Relaxed structures from a DFT study of these cases:
- MoCl5 adsorbed on a full inhibitor layer of butylphosphonic acid (bound by BuPO3H2 + OH* → PC4H10O3* + H2O; 3.3 per nm²) on amorphous HfO2 with 6.7 OH per nm²
- the reaction O-H* + MoCl5 → O-MoCl4* + HCl at a full inhibitor layer of butylphosphonic acid (bound by BuPO3H2 + OH* → PC4H10O3* + H2O; 3.3 per nm²) on amorphous HfO2 with 6.7 OH per nm²
- the reaction [C4H10O3P]H* + MoCl5 → [C4H10O3P]MoCl4* + HCl at a full inhibitor layer of butylphosphonic acid (bound by BuPO3H2 + OH* → PC4H10O3* + H2O; 3.3 per nm²) on amorphous HfO2 with 6.7 OH per nm²
- the reaction MoCl5 → MoCl4* + Cl* at a full inhibitor layer of butylphosphonic acid (bound by BuPO3H2 + OH* → PC4H10O3* + H2O; 3.3 per nm²) on amorphous HfO2 with 6.7 OH per nm²
- MoCl5 adsorbed on a full inhibitor layer of butylphosphonic acid (bound by BuPO3H2 + OH* → PC4H10O3* + H2O; 3.3 per nm²), less one molecule per cell, on amorphous HfO2 with 6.7 OH per nm²
- the reaction O-H* + MoCl5 → O-MoCl4* + HCl at a full inhibitor layer of butylphosphonic acid (bound by BuPO3H2 + OH* → PC4H10O3* + H2O; 3.3 per nm²), less one molecule per cell, on amorphous HfO2 with 6.7 OH per nm²
- the reaction [C4H9O3P]H* + MoCl5 → [C4H9O3P]MoCl4* + HCl at a full inhibitor layer of butylphosphonic acid (bound by BuPO3H2 + OH* → PC4H10O3* + H2O; 3.3 per nm²), less one molecule per cell, on amorphous HfO2 with 6.7 OH per nm²

They can include metastable forms and reference structures, such as a clean host or a free molecule. Learned potentials proposed many of the starting structures, and made any amorphous part.

A slab (C16Cl5H50Hf28MoO71P4, net moment 1 μB), relaxed in r2SCAN+rVV10 with the first 49 atoms held:
175
Lattice="11.0452 0 0 -0.3012 10.8186 0 0 0 32.5" pbc="T T F"
H 3.936 6.808 6
O 4.147 7.473 6.655
H 0.503 1.544 7.021
H 2.618 3.776 7.005
O 1.034 0.885 7.479
O 1.971 3.436 7.627
H 6.892 8.544 7.691
O 1.544 9.102 7.869
O 9.528 8.735 8.066
Hf 3.057 7.979 8.209
H 4.377 10.627 8.22
O 2.018 6.307 8.3
O 4.565 9.685 8.312
O 6.901 8.257 8.61
Hf -0.088 9.996 8.559
O 10.165 4.413 8.75
Hf 2.333 1.742 8.914
O 4.261 1.958 8.916
Hf 1.026 4.792 8.981
H 6.879 6.044 8.958
O 9.872 0.572 9.287
O 6.962 5.309 9.578
O 7.571 2.533 9.751
Hf 8.725 8.243 9.782
O 1.72 0.124 9.932
Hf 5.617 9.168 10.042
O 1.548 3.061 10.13
Hf 8.717 4.309 10.109
O 3.958 7.954 10.117
Hf 5.618 2.347 10.356
O 9.403 6.454 10.389
O 10.53 9.066 10.431
O 5.564 0.263 10.567
Hf 8.797 1.012 10.78
O 7.66 9.826 10.836
O 0.983 5.385 10.872
O 5.046 4.194 10.951
O 6.887 7.56 10.973
O 9.74 2.813 11.216
Hf 6.206 5.764 11.69
O 1.466 8.172 11.661
Hf 0.733 10.249 11.7
Hf -0.152 6.857 11.828
Hf 0.517 3.438 11.92
O 7.726 4.499 11.956
O 4.279 2.079 12.061
O 6.846 1.814 12.203
Hf 3.387 7.977 12.179
O 5.192 9.052 12.168
O 9.942 0.152 12.267
O 0.982 1.449 12.309
O 4.202 6.095 12.368
O 10.355 5.022 12.646
O 2.816 10.145 12.575
Hf 5.151 0.303 12.672
Hf 7.395 8.705 12.727
Hf 4.016 4.007 12.761
O 9.407 8.077 12.76
O 2.133 3.759 13.183
O 6.743 6.884 13.396
O 6.685 10.456 13.497
Hf 7.444 3.094 13.648
O 0.441 9.873 13.693
O 0.37 6.874 13.941
Hf 10.821 1.053 13.959
O 5.616 4.075 13.967
O 8.877 1.752 14.223
O -0.001 3.113 14.201
O 3.085 8.035 14.239
O 8.204 4.869 14.499
O 4.399 0.255 14.567
Hf 10.21 5.063 14.681
Hf 10.176 8.55 14.721
Hf 2.252 10.078 14.726
O 7.971 8.751 14.792
O 1.629 1.11 15.029
O 3.248 5.091 15.045
H 4.739 6.992 14.963
Hf 7.94 0.146 15.131
O 6.579 1.802 15.131
Hf 1.86 3.314 15.264
Hf 7.403 6.663 15.312
Hf 1.927 6.808 15.412
O 9.669 10.523 15.41
O 5.313 6.58 15.626
O 3.774 2.721 15.723
O 9.491 6.812 15.709
O 0.88 5.088 15.79
O 0.955 8.618 15.802
Hf 4.949 4.493 16.059
Hf 5.004 1.173 16.311
O 9.593 3.9 16.486
O 6.889 5.142 16.683
O 3.239 10.132 16.705
O 6.314 10.557 16.685
H 10.124 0.832 16.759
H 7.547 4.443 16.814
H 6.31 9.632 16.989
O 0.785 2.809 17.089
O 7.248 7.892 17.191
O 9.678 1.496 17.339
O 5.773 2.875 17.32
P 10.342 2.956 17.403
H 9.436 6.619 17.371
O 2.575 6.942 17.354
O 4.078 4.959 17.848
H 1.345 0.745 17.861
H 5.42 2.968 18.213
H 0.855 9.848 18.242
P 3.083 10.495 18.213
O 4.232 0.952 18.308
O 9.149 6.644 18.333
P 3.385 6.201 18.426
P 7.892 7.57 18.519
H 9.042 9.622 18.579
C 1.356 10.773 18.551
H 8.073 4.335 18.746
H 8.007 2.606 19.017
O 4.411 7.154 19.047
C 10.003 3.448 19.089
H 3.966 8.456 19.053
H 10.463 4.43 19.237
H 1.725 4.739 19.194
O 3.603 9.449 19.204
H 6.683 10.229 19.246
C 8.493 3.529 19.349
H 5.95 6.914 19.294
C 8.492 9.044 19.332
H 0.517 6.828 19.474
O 6.942 6.834 19.503
C 2.255 5.575 19.665
H 1.853 2.397 19.755
H 10.491 2.741 19.767
C 1.319 0.327 19.996
H 8.935 0.836 19.975
C 7.41 9.898 19.994
H 0.233 0.461 20.059
H 9.226 8.708 20.07
C 1.263 6.587 20.239
H 6.148 4.542 20.378
H 3.092 1.437 20.518
C 2.01 1.597 20.488
H 2.876 5.139 20.457
H 1.773 7.525 20.486
C 8.307 0.299 20.693
H 6.197 2.815 20.745
H 6.866 9.282 20.718
H 1.265 10.312 20.662
C 8.134 3.798 20.804
H 7.495 0.982 20.955
C 6.624 3.788 21.01
H 8.538 4.771 21.103
H 9.629 6.837 21.178
H 0.246 5.016 21.311
H 8.608 3.05 21.451
C 0.573 6.047 21.491
H 9.649 10.129 21.74
C 1.519 2.03 21.862
H 0.449 2.259 21.85
C 10.426 6.887 21.924
C 8.803 10.789 21.948
H 6.355 4.001 22.047
H 10.71 7.936 22.048
H 2.043 2.922 22.212
H 1.309 5.993 22.301
Cl 4.265 6.872 22.276
H 9.51 0.875 22.406
Cl 4.795 10.699 22.361
H 1.673 1.238 22.6
H 8.174 10.293 22.69
H 10.011 6.542 22.872
Cl 2.102 9.041 23.161
Mo 4.388 8.791 23.41
Cl 6.631 8.357 23.745
Cl 4.086 8.707 25.627

A slab (C16Cl5H50Hf28MoO71P4, net moment 1 μB), relaxed in r2SCAN+rVV10 with the first 49 atoms held:
175
Lattice="11.0452 0 0 -0.3012 10.8186 0 0 0 32.5" pbc="T T F"
H 3.936 6.808 6
O 4.147 7.473 6.655
H 0.503 1.544 7.021
H 2.618 3.776 7.005
O 1.034 0.885 7.479
O 1.971 3.436 7.627
H 6.892 8.544 7.691
O 1.544 9.102 7.869
O 9.528 8.735 8.066
Hf 3.057 7.979 8.209
H 4.377 10.627 8.22
O 2.018 6.307 8.3
O 4.565 9.685 8.312
O 6.901 8.257 8.61
Hf -0.088 9.996 8.559
O 10.165 4.413 8.75
Hf 2.333 1.742 8.914
O 4.261 1.958 8.916
Hf 1.026 4.792 8.981
H 6.879 6.044 8.958
O 9.872 0.572 9.287
O 6.962 5.309 9.578
O 7.571 2.533 9.751
Hf 8.725 8.243 9.782
O 1.72 0.124 9.932
Hf 5.617 9.168 10.042
O 1.548 3.061 10.13
Hf 8.717 4.309 10.109
O 3.958 7.954 10.117
Hf 5.618 2.347 10.356
O 9.403 6.454 10.389
O 10.53 9.066 10.431
O 5.564 0.263 10.567
Hf 8.797 1.012 10.78
O 7.66 9.826 10.836
O 0.983 5.385 10.872
O 5.046 4.194 10.951
O 6.887 7.56 10.973
O 9.74 2.813 11.216
Hf 6.206 5.764 11.69
O 1.466 8.172 11.661
Hf 0.733 10.249 11.7
Hf -0.152 6.857 11.828
Hf 0.517 3.438 11.92
O 7.726 4.499 11.956
O 4.279 2.079 12.061
O 6.846 1.814 12.203
Hf 3.387 7.977 12.179
O 5.192 9.052 12.168
O 9.941 0.152 12.268
O 0.981 1.449 12.308
O 4.203 6.095 12.37
O 10.355 5.022 12.647
O 2.815 10.145 12.574
Hf 5.152 0.303 12.672
Hf 7.396 8.704 12.726
Hf 4.015 4.007 12.76
O 9.408 8.077 12.759
O 2.133 3.761 13.184
O 6.744 6.884 13.397
O 6.686 10.457 13.495
Hf 7.444 3.095 13.647
O 0.44 9.873 13.693
O 0.371 6.874 13.941
Hf 10.821 1.053 13.96
O 5.618 4.079 13.965
O 8.877 1.754 14.223
O -0.001 3.113 14.202
O 3.085 8.035 14.24
O 8.203 4.869 14.502
O 4.399 0.253 14.566
Hf 10.211 5.063 14.683
Hf 10.177 8.551 14.72
Hf 2.251 10.077 14.725
O 7.972 8.752 14.788
O 1.628 1.111 15.028
O 3.25 5.094 15.046
H 4.741 6.993 14.965
Hf 7.939 0.147 15.13
O 6.577 1.803 15.128
Hf 1.86 3.314 15.264
Hf 7.406 6.665 15.314
Hf 1.927 6.807 15.414
O 9.668 10.524 15.41
O 5.315 6.582 15.629
O 3.776 2.723 15.714
O 9.493 6.813 15.709
O 0.881 5.086 15.788
O 0.955 8.617 15.803
Hf 4.952 4.492 16.054
Hf 5 1.175 16.308
O 9.595 3.904 16.494
O 6.89 5.148 16.689
O 3.228 10.139 16.703
O 6.306 10.556 16.676
H 10.121 0.835 16.763
H 7.549 4.449 16.821
H 6.305 9.63 16.979
O 0.786 2.806 17.088
O 7.267 7.909 17.184
O 9.677 1.498 17.344
O 5.773 2.873 17.318
P 10.344 2.957 17.408
H 9.462 6.662 17.377
O 2.561 6.928 17.365
O 4.074 4.949 17.843
H 1.313 0.729 17.878
H 5.423 2.967 18.211
P 3.07 10.504 18.21
O 4.218 0.961 18.304
O 9.193 6.716 18.342
H 0.857 9.828 18.255
P 3.417 6.211 18.417
P 7.907 7.602 18.518
C 1.344 10.761 18.563
H 9.054 9.66 18.651
H 8.077 4.321 18.754
H 8.022 2.593 19.045
O 4.475 7.175 18.964
H 3.997 8.491 19.004
C 10.013 3.443 19.098
H 6.725 10.376 19.131
H 5.973 6.908 19.239
O 3.588 9.445 19.192
H 10.479 4.422 19.254
C 8.504 3.523 19.364
H 1.828 4.755 19.35
C 8.444 9.084 19.359
O 6.962 6.832 19.481
H 0.606 6.865 19.515
H 1.724 2.397 19.732
C 2.354 5.634 19.739
H 10.499 2.728 19.769
C 7.321 9.946 19.94
C 1.314 0.306 20.013
H 0.222 0.371 20.1
H 9.12 8.743 20.149
H 8.882 0.84 20.243
C 1.358 6.655 20.284
H 6.173 4.568 20.38
H 3.024 1.523 20.498
C 1.936 1.621 20.476
H 3.02 5.271 20.531
H 1.86 7.607 20.492
H 6.644 9.319 20.53
H 1.328 10.315 20.681
C 8.16 0.252 20.821
H 6.2 2.843 20.762
C 8.148 3.804 20.817
C 6.637 3.813 21.02
H 7.333 0.925 21.059
H 8.566 4.773 21.111
H 9.724 6.901 21.217
H 0.352 5.112 21.403
H 8.61 3.053 21.469
C 0.676 6.149 21.553
C 1.434 2.042 21.849
H 0.347 2.174 21.856
H 9.388 9.984 21.942
C 10.525 6.998 21.955
Cl 4.924 7.484 21.987
H 10.798 8.055 22.016
H 6.367 4.033 22.055
C 8.496 10.59 22.118
H 1.885 2.983 22.17
Cl 4.453 10.713 22.323
H 1.409 6.12 22.368
H 1.676 1.284 22.599
H 9.1 0.614 22.743
H 7.791 9.986 22.696
H 10.123 6.702 22.925
Mo 4.088 8.793 23.548
Cl 1.891 9.264 23.516
Cl 3.61 7.022 24.951
Cl 5.4 9.639 25.156

A slab (C16Cl5H50Hf28MoO71P4, net moment 1 μB), relaxed in r2SCAN+rVV10 with the first 49 atoms held:
175
Lattice="11.0452 0 0 -0.3012 10.8186 0 0 0 32.5" pbc="T T F"
H 3.936 6.808 6
O 4.147 7.473 6.655
H 0.503 1.544 7.021
H 2.618 3.776 7.005
O 1.034 0.885 7.479
O 1.971 3.436 7.627
H 6.892 8.544 7.691
O 1.544 9.102 7.869
O 9.528 8.735 8.066
Hf 3.057 7.979 8.209
H 4.377 10.627 8.22
O 2.018 6.307 8.3
O 4.565 9.685 8.312
O 6.901 8.257 8.61
Hf -0.088 9.996 8.559
O 10.165 4.413 8.75
Hf 2.333 1.742 8.914
O 4.261 1.958 8.916
Hf 1.026 4.792 8.981
H 6.879 6.044 8.958
O 9.872 0.572 9.287
O 6.962 5.309 9.578
O 7.571 2.533 9.751
Hf 8.725 8.243 9.782
O 1.72 0.124 9.932
Hf 5.617 9.168 10.042
O 1.548 3.061 10.13
Hf 8.717 4.309 10.109
O 3.958 7.954 10.117
Hf 5.618 2.347 10.356
O 9.403 6.454 10.389
O 10.53 9.066 10.431
O 5.564 0.263 10.567
Hf 8.797 1.012 10.78
O 7.66 9.826 10.836
O 0.983 5.385 10.872
O 5.046 4.194 10.951
O 6.887 7.56 10.973
O 9.74 2.813 11.216
Hf 6.206 5.764 11.69
O 1.466 8.172 11.661
Hf 0.733 10.249 11.7
Hf -0.152 6.857 11.828
Hf 0.517 3.438 11.92
O 7.726 4.499 11.956
O 4.279 2.079 12.061
O 6.846 1.814 12.203
Hf 3.387 7.977 12.179
O 5.192 9.052 12.168
O 9.941 0.152 12.268
O 0.981 1.449 12.308
O 4.203 6.095 12.369
O 10.355 5.022 12.647
O 2.815 10.145 12.575
Hf 5.152 0.303 12.672
Hf 7.396 8.704 12.726
Hf 4.016 4.007 12.76
O 9.408 8.077 12.759
O 2.133 3.76 13.183
O 6.744 6.883 13.397
O 6.686 10.457 13.495
Hf 7.444 3.095 13.647
O 0.441 9.873 13.693
O 0.371 6.875 13.941
Hf 10.821 1.053 13.96
O 5.617 4.077 13.965
O 8.877 1.753 14.223
O -0.001 3.113 14.202
O 3.085 8.035 14.24
O 8.203 4.868 14.501
O 4.399 0.253 14.566
Hf 10.211 5.063 14.682
Hf 10.177 8.55 14.72
Hf 2.252 10.077 14.725
O 7.972 8.752 14.788
O 1.629 1.111 15.027
O 3.25 5.093 15.046
H 4.742 6.992 14.965
Hf 7.94 0.147 15.13
O 6.577 1.802 15.128
Hf 1.86 3.314 15.264
Hf 7.406 6.664 15.314
Hf 1.927 6.807 15.414
O 9.668 10.524 15.411
O 5.315 6.581 15.629
O 3.776 2.722 15.716
O 9.493 6.813 15.709
O 0.881 5.087 15.788
O 0.956 8.617 15.803
Hf 4.953 4.491 16.055
Hf 5.001 1.174 16.309
O 9.595 3.905 16.494
O 6.891 5.147 16.69
O 3.228 10.139 16.703
O 6.307 10.555 16.678
H 10.121 0.837 16.766
H 7.549 4.449 16.823
H 6.306 9.63 16.98
O 0.785 2.807 17.086
O 7.268 7.908 17.184
O 9.676 1.501 17.346
O 5.774 2.872 17.319
P 10.345 2.959 17.407
H 9.462 6.66 17.379
O 2.564 6.928 17.364
O 4.075 4.949 17.843
H 1.316 0.739 17.873
H 5.422 2.966 18.212
H 0.851 9.837 18.245
P 3.067 10.506 18.209
O 4.219 0.959 18.306
O 9.193 6.714 18.344
P 3.419 6.212 18.418
P 7.907 7.601 18.518
H 9.049 9.661 18.649
C 1.34 10.768 18.557
H 8.082 4.329 18.77
O 4.476 7.174 18.966
H 3.992 8.497 19.005
H 8.026 2.601 19.055
C 10.019 3.447 19.098
H 6.716 10.365 19.144
H 5.971 6.908 19.238
O 3.576 9.445 19.194
H 10.486 4.426 19.25
H 1.824 4.759 19.347
C 8.512 3.528 19.374
C 8.444 9.083 19.359
O 6.961 6.831 19.481
H 0.609 6.872 19.519
H 1.74 2.398 19.732
C 2.354 5.635 19.738
H 10.508 2.732 19.767
C 7.323 9.941 19.948
C 1.306 0.311 20.006
H 0.214 0.386 20.087
H 9.125 8.742 20.145
H 8.875 0.845 20.23
C 1.362 6.658 20.286
H 6.196 4.584 20.43
H 3.024 1.51 20.509
C 1.936 1.62 20.477
H 3.019 5.267 20.529
H 1.867 7.609 20.495
H 6.655 9.312 20.548
H 1.308 10.316 20.674
C 8.166 0.252 20.82
H 6.217 2.854 20.79
C 8.172 3.803 20.833
H 7.337 0.92 21.068
C 6.663 3.818 21.054
H 8.599 4.767 21.128
H 9.731 6.912 21.225
H 0.354 5.118 21.406
H 8.638 3.045 21.473
C 0.681 6.153 21.557
C 1.427 2.045 21.846
H 0.341 2.191 21.842
H 9.42 10.002 21.92
C 10.533 7.005 21.962
Cl 4.927 7.458 21.997
H 10.81 8.061 22.025
H 6.409 4.026 22.096
C 8.524 10.598 22.108
H 1.886 2.98 22.172
Cl 4.462 10.721 22.316
H 1.416 6.122 22.37
H 1.651 1.284 22.597
H 9.127 0.625 22.729
H 7.834 9.986 22.696
H 10.132 6.709 22.932
Mo 4.115 8.797 23.538
Cl 1.915 9.275 23.501
Cl 3.616 7.091 25.006
Cl 5.508 9.627 25.093

A slab (C16Cl5H50Hf28MoO71P4, net moment 1 μB), relaxed in r2SCAN+rVV10 with the first 49 atoms held:
175
Lattice="11.0452 0 0 -0.3012 10.8186 0 0 0 32.5" pbc="T T F"
H 3.936 6.808 6
O 4.147 7.473 6.655
H 0.503 1.544 7.021
H 2.618 3.776 7.005
O 1.034 0.885 7.479
O 1.971 3.436 7.627
H 6.892 8.544 7.691
O 1.544 9.102 7.869
O 9.528 8.735 8.066
Hf 3.057 7.979 8.209
H 4.377 10.627 8.22
O 2.018 6.307 8.3
O 4.565 9.685 8.312
O 6.901 8.257 8.61
Hf -0.088 9.996 8.559
O 10.165 4.413 8.75
Hf 2.333 1.742 8.914
O 4.261 1.958 8.916
Hf 1.026 4.792 8.981
H 6.879 6.044 8.958
O 9.872 0.572 9.287
O 6.962 5.309 9.578
O 7.571 2.533 9.751
Hf 8.725 8.243 9.782
O 1.72 0.124 9.932
Hf 5.617 9.168 10.042
O 1.548 3.061 10.13
Hf 8.717 4.309 10.109
O 3.958 7.954 10.117
Hf 5.618 2.347 10.356
O 9.403 6.454 10.389
O 10.53 9.066 10.431
O 5.564 0.263 10.567
Hf 8.797 1.012 10.78
O 7.66 9.826 10.836
O 0.983 5.385 10.872
O 5.046 4.194 10.951
O 6.887 7.56 10.973
O 9.74 2.813 11.216
Hf 6.206 5.764 11.69
O 1.466 8.172 11.661
Hf 0.733 10.249 11.7
Hf -0.152 6.857 11.828
Hf 0.517 3.438 11.92
O 7.726 4.499 11.956
O 4.279 2.079 12.061
O 6.846 1.814 12.203
Hf 3.387 7.977 12.179
O 5.192 9.052 12.168
O 9.935 0.169 12.249
O 0.971 1.451 12.3
O 4.214 6.094 12.39
O 10.338 5.027 12.63
O 2.829 10.134 12.566
Hf 5.164 0.288 12.666
Hf 4.016 4 12.745
O 9.393 8.097 12.755
Hf 7.369 8.71 12.761
O 2.143 3.756 13.192
O 6.781 6.853 13.409
O 6.649 10.454 13.58
Hf 7.43 3.059 13.676
O 0.451 9.867 13.668
O 0.418 6.869 13.89
Hf 10.763 1.052 13.953
O 5.574 3.984 14.019
O -0.034 3.108 14.182
O 8.802 1.709 14.312
O 3.118 8.054 14.253
O 4.319 0.362 14.542
O 8.203 4.785 14.53
Hf 10.224 5.054 14.664
Hf 10.157 8.534 14.692
Hf 2.199 10.097 14.697
O 7.921 8.688 14.848
O 1.605 1.144 14.982
H 4.82 6.977 14.962
O 3.282 5.091 15.059
O 9.652 10.455 15.23
Hf 7.944 0.054 15.303
Hf 1.843 3.268 15.269
Hf 7.469 6.621 15.347
O 6.561 1.84 15.359
Hf 1.908 6.828 15.363
O 5.373 6.531 15.621
O 9.52 6.785 15.585
O 0.909 5.075 15.722
O 0.958 8.616 15.77
O 3.753 2.755 16.007
Hf 4.894 4.505 16.069
Hf 4.951 1.099 16.282
O 5.887 10.253 16.427
H 7.681 4.285 16.474
O 9.662 4.026 16.586
O 6.937 4.878 16.691
O 2.957 10.385 16.726
H 5.953 9.428 16.925
O 0.816 2.855 17.048
O 7.461 7.592 17.295
O 2.439 6.859 17.353
Cl 8.654 0.043 17.75
P 10.62 3.531 17.665
O 5.708 2.682 17.879
H 6.667 2.816 17.905
O 4.297 5.248 17.897
H 1.174 1.101 18.154
H 9.53 1.674 18.16
H 7.62 5.246 18.156
O 4.628 7.719 18.192
H 0.543 10.198 18.214
P 3.593 6.548 18.294
P 2.786 10.564 18.258
O 4.183 0.903 18.406
O 9.89 2.496 18.583
H 10.681 5.731 18.551
H 4.061 8.599 18.583
H 9.676 8.69 18.603
C 1.427 0.183 18.69
P 7.82 7.259 18.729
H 1.138 4.868 18.811
C 0.055 4.778 18.88
O 8.142 5.728 18.855
H 5.773 7.633 19.145
O 3.231 9.4 19.082
C 9.213 8.14 19.426
Cl 2.869 3.141 19.696
O 6.633 7.603 19.672
Mo 4.998 2.212 19.759
H 9.935 7.398 19.774
H 2.028 7.049 19.948
C 2.986 6.524 19.983
Cl 7.093 1.363 20.11
C 1.094 0.3 20.187
H 0.041 0.599 20.236
H 2.778 5.482 20.224
H 9.558 4.385 20.326
C 10.648 4.419 20.306
H 7.852 9.57 20.299
H -0.061 3.406 20.544
H 1.652 1.134 20.615
C 8.783 9.073 20.569
H 0.462 9.033 20.668
H 9.522 9.866 20.676
Cl 5.645 4.147 20.756
H 4.037 8.199 20.865
H 2.072 9.603 21.033
H -0.044 6.401 21.121
H 4.854 6.664 21.081
C 3.873 7.139 21.07
C 1.021 9.89 21.062
C 0.1 5.352 21.403
Cl 4.352 0.815 21.455
H 1.175 5.222 21.537
H 8.062 7.412 21.742
C 8.606 8.349 21.899
H 9.59 8.071 22.295
C 3.239 6.997 22.449
H 2.216 7.389 22.422
H 6.84 9.414 22.545
C 0.622 10.174 22.504
H 9.364 5.246 22.636
H 10.624 10.492 22.58
C 10.44 5.081 22.725
H 3.155 5.934 22.704
H 1.542 0.156 22.917
C 7.85 9.204 22.906
H 10.59 4.045 23.038
H 0.749 9.294 23.138
H 8.346 10.165 23.062
H 4.1 8.797 23.292
H 10.816 5.729 23.52
C 4.045 7.728 23.513
H 5.069 7.349 23.556
H 7.768 8.709 23.875
H 3.603 7.612 24.504

A slab (C16Cl5H50Hf28MoO71P4, net moment 1 μB), relaxed in r2SCAN+rVV10 with the first 49 atoms held:
175
Lattice="11.0452 0 0 -0.3012 10.8186 0 0 0 32.5" pbc="T T F"
H 3.936 6.808 6
O 4.147 7.473 6.655
H 0.503 1.544 7.021
H 2.618 3.776 7.005
O 1.034 0.885 7.479
O 1.971 3.436 7.627
H 6.892 8.544 7.691
O 1.544 9.102 7.869
O 9.528 8.735 8.066
Hf 3.057 7.979 8.209
H 4.377 10.627 8.22
O 2.018 6.307 8.3
O 4.565 9.685 8.312
O 6.901 8.257 8.61
Hf -0.088 9.996 8.559
O 10.165 4.413 8.75
Hf 2.333 1.742 8.914
O 4.261 1.958 8.916
Hf 1.026 4.792 8.981
H 6.879 6.044 8.958
O 9.872 0.572 9.287
O 6.962 5.309 9.578
O 7.571 2.533 9.751
Hf 8.725 8.243 9.782
O 1.72 0.124 9.932
Hf 5.617 9.168 10.042
O 1.548 3.061 10.13
Hf 8.717 4.309 10.109
O 3.958 7.954 10.117
Hf 5.618 2.347 10.356
O 9.403 6.454 10.389
O 10.53 9.066 10.431
O 5.564 0.263 10.567
Hf 8.797 1.012 10.78
O 7.66 9.826 10.836
O 0.983 5.385 10.872
O 5.046 4.194 10.951
O 6.887 7.56 10.973
O 9.74 2.813 11.216
Hf 6.206 5.764 11.69
O 1.466 8.172 11.661
Hf 0.733 10.249 11.7
Hf -0.152 6.857 11.828
Hf 0.517 3.438 11.92
O 7.726 4.499 11.956
O 4.279 2.079 12.061
O 6.846 1.814 12.203
Hf 3.387 7.977 12.179
O 5.192 9.052 12.168
O 9.919 0.169 12.266
O 0.962 1.446 12.312
O 4.211 6.095 12.386
O 10.341 5.022 12.629
O 2.82 10.131 12.559
Hf 5.176 0.294 12.668
Hf 4.011 4.002 12.741
O 9.398 8.093 12.751
Hf 7.374 8.721 12.756
O 2.14 3.744 13.198
O 6.786 6.859 13.4
O 6.652 10.461 13.581
Hf 7.429 3.056 13.681
O 0.436 9.871 13.673
O 0.42 6.864 13.894
Hf 10.758 1.046 13.973
O 5.581 4.006 13.998
O -0.035 3.103 14.196
O 3.114 8.055 14.249
O 8.8 1.703 14.32
O 4.306 0.362 14.528
O 8.21 4.783 14.528
Hf 10.229 5.057 14.663
Hf 10.156 8.534 14.694
Hf 2.204 10.083 14.676
O 7.936 8.701 14.826
H 4.826 6.984 14.928
O 1.608 1.135 15.004
O 3.287 5.093 15.045
Hf 7.945 0.06 15.313
O 6.525 1.84 15.323
Hf 1.846 3.257 15.277
Hf 7.469 6.624 15.329
O 9.654 10.455 15.295
Hf 1.921 6.829 15.377
O 5.373 6.548 15.598
O 9.521 6.787 15.589
O 0.92 5.074 15.726
O 0.953 8.606 15.773
O 3.767 2.762 16.007
Hf 4.905 4.515 16.04
Hf 4.939 1.079 16.284
O 5.896 10.241 16.415
H 7.706 4.327 16.546
O 9.663 4.058 16.603
O 6.94 4.913 16.701
O 3.004 10.269 16.684
H 5.904 9.392 16.879
O 0.8 2.855 17.059
O 7.436 7.683 17.214
O 2.517 6.881 17.351
H 0.969 0.768 17.673
P 10.668 3.642 17.674
Cl 8.497 0.48 17.79
H 6.756 2.622 17.822
O 5.799 2.483 17.876
O 4.379 5.275 17.869
H 0.056 5.905 18.089
H 7.483 5.398 18.186
P 2.71 10.537 18.179
P 3.672 6.567 18.302
O 4.637 7.773 18.312
H 0.53 9.948 18.311
O 4.032 0.897 18.371
H 9.491 1.964 18.388
H 9.505 9.026 18.417
C 1.31 0.104 18.471
H 1.345 4.872 18.622
C 0.263 4.998 18.663
P 7.825 7.444 18.657
H 3.869 8.721 18.749
O 9.952 2.766 18.753
O 7.969 5.901 18.901
H 10.157 7.53 19.089
O 3.06 9.385 19.101
H 5.829 7.897 19.175
C 9.339 8.247 19.168
O 6.743 8.013 19.611
Cl 3.32 3.219 19.696
C 0.973 0.689 19.848
H 1.208 1.753 19.832
Mo 5.213 1.972 19.791
H 10.932 0.632 19.961
C 3.099 6.408 19.993
C 10.825 5.171 20.11
H 9.739 5.263 20.121
H 2.44 5.547 20.082
Cl 5.737 10.719 20.105
Cl 7.054 3.213 20.242
H 2.497 7.297 20.203
H 0.17 6.139 20.446
H 4.994 5.561 20.62
C 9.258 8.885 20.562
H 8.452 9.624 20.558
H 10.184 9.441 20.727
H 10.783 3.167 20.896
H 2.731 0.158 20.994
C 4.255 6.281 20.99
C 1.644 0.055 21.06
H 1.277 3.972 21.111
C 0.195 4.126 21.139
H 4.776 7.239 21.077
H 1.158 9.793 21.08
H 8.207 7.258 21.523
C 9.059 7.916 21.722
H 9.934 7.268 21.813
Cl 4.781 2.007 22.072
H 3.264 4.878 22.282
H 0.078 0.65 22.442
C 1.167 0.704 22.351
H 1.449 1.759 22.374
C 3.783 5.839 22.37
C 10.832 4.545 22.545
H 9.752 4.708 22.608
H 3.047 6.559 22.749
H 0.28 5.476 22.841
H 5.667 4.973 22.986
C 8.831 8.655 23.033
H 7.938 9.282 22.976
H 1.606 0.223 23.227
H 0.052 3.782 23.279
C 4.943 5.708 23.347
H 9.678 9.306 23.268
H 5.465 6.661 23.465
H 8.704 7.961 23.865
H 4.604 5.385 24.332
